Relaxed crystal structures

Zn3As2S2 (I41/amd), relaxed in r2SCAN+rVV10:
{"group": "I4_1/amd", "origin": 1, "cell": {"a": 3.914, "c": 37.94}, "sites": [["Zn", "4a", 0, 0, 0], ["Zn", "8e", 0, 0, 0.4313], ["As", "8e", 0, 0, 0.1442], ["S", "8e", 0, 0, 0.2842]]}

Zn3As2S2 (C222), relaxed in r2SCAN+rVV10:
{"group": "C222", "cell": {"a": 5.214, "b": 20.687, "c": 5.565}, "sites": [["Zn", "2a", 0, 0, 0], ["Zn", "2c", 0.5, 0, 0.5], ["Zn", "4g", 0, 0.6287, 0], ["Zn", "4h", 0, 0.135, 0.5], ["As", "8l", 0.1646, 0.1972, 0.8393], ["S", "8l", 0.2508, 0.0649, 0.2578]]}

W2As3S4 (P312), relaxed in r2SCAN+rVV10:
{"group": "P312", "cell": {"a": 6.299, "c": 11.477}, "sites": [["W", "1a", 0, 0, 0], ["W", "3j", 0.4999, 0.5001, 0], ["S", "2h", "1/3", "2/3", 0.1372], ["S", "6l", 0.8326, 0.166, 0.1367], ["As", "6l", 0.3333, -0.0004, 0.441]]}

B4As3S4 (P-3), relaxed in r2SCAN+rVV10:
{"group": "P-3", "cell": {"a": 6.116, "c": 12.195}, "sites": [["B", "2c", 0, 0, 0.0696], ["B", "6g", 0.4999, 0, 0.0696], ["S", "2d", "1/3", "2/3", 0.1381], ["S", "6g", 0.8327, 0.1661, 0.1378], ["As", "6g", 0.333, -0.0009, 0.4433]]}

B2As3S2 (P3), relaxed in r2SCAN+rVV10:
{"group": "P3", "cell": {"a": 6.135, "c": 16.78}, "sites": [["B", "1a", 0, 0, 0.0503], ["B", "1a", 0, 0, 0.9491], ["B", "3d", 0.4993, -0.0006, 0.0506], ["B", "3d", 0.4994, -0.0006, 0.9495], ["S", "1b", "1/3", "2/3", 0.1006], ["S", "1c", "2/3", "1/3", 0.9007], ["S", "3d", 0.8326, 0.1659, 0.0999], ["S", "3d", 0.1665, 0.8332, 0.8996], ["As", "3d", 0.3333, -0.0006, 0.3214], ["As", "3d", 0.667, 0.0005, 0.4036], ["As", "3d", 0.3319, -0.0015, 0.5959], ["As", "1a", 0, 0, 0.6785], ["As", "1b", "1/3", "2/3", 0.6785], ["As", "1c", "2/3", "1/3", 0.6771]]}

B4As3S4 (P312), relaxed in r2SCAN+rVV10:
{"group": "P312", "cell": {"a": 6.092, "c": 12.259}, "sites": [["B", "2g", 0, 0, 0.0703], ["B", "6l", 0.4998, -0.0002, 0.0703], ["S", "2h", "1/3", "2/3", 0.1395], ["S", "6l", 0.8327, 0.1661, 0.139], ["As", "6l", 0.3333, -0.0002, 0.4435]]}

B4As3S4 (P-3), relaxed in r2SCAN+rVV10:
{"group": "P-3", "cell": {"a": 6.121, "c": 23.781}, "sites": [["S", "2d", "1/3", "2/3", 0.0722], ["S", "6g", 0.8333, 0.1667, 0.0725], ["B", "2d", "2/3", "1/3", 0.1076], ["B", "6g", 0.1669, 0.8331, 0.1074], ["B", "2d", "2/3", "1/3", 0.179], ["B", "6g", 0.1669, 0.8331, 0.1788], ["S", "2c", 0, 0, 0.2134], ["S", "6g", 0.5, 0, 0.214], ["As", "2c", 0, 0, 0.3711], ["As", "2d", "1/3", "2/3", 0.3702], ["As", "2d", "2/3", "1/3", 0.3701], ["As", "6g", 0.3347, 0.0001, 0.4285]]}

B4As3S4 (P-3), relaxed in r2SCAN+rVV10:
{"group": "P-3", "cell": {"a": 6.12, "c": 23.672}, "sites": [["S", "2d", "1/3", "2/3", 0.0729], ["S", "6g", 0.8336, 0.1669, 0.0727], ["B", "2d", "2/3", "1/3", 0.1079], ["B", "6g", 0.1663, 0.8331, 0.108], ["B", "2d", "2/3", "1/3", 0.1796], ["B", "6g", 0.1662, 0.833, 0.1797], ["S", "2c", 0, 0, 0.215], ["S", "6g", 0.4992, 0, 0.2148], ["As", "6g", 0.6672, 0, 0.372], ["As", "6g", 0.3337, 0, 0.4304]]}
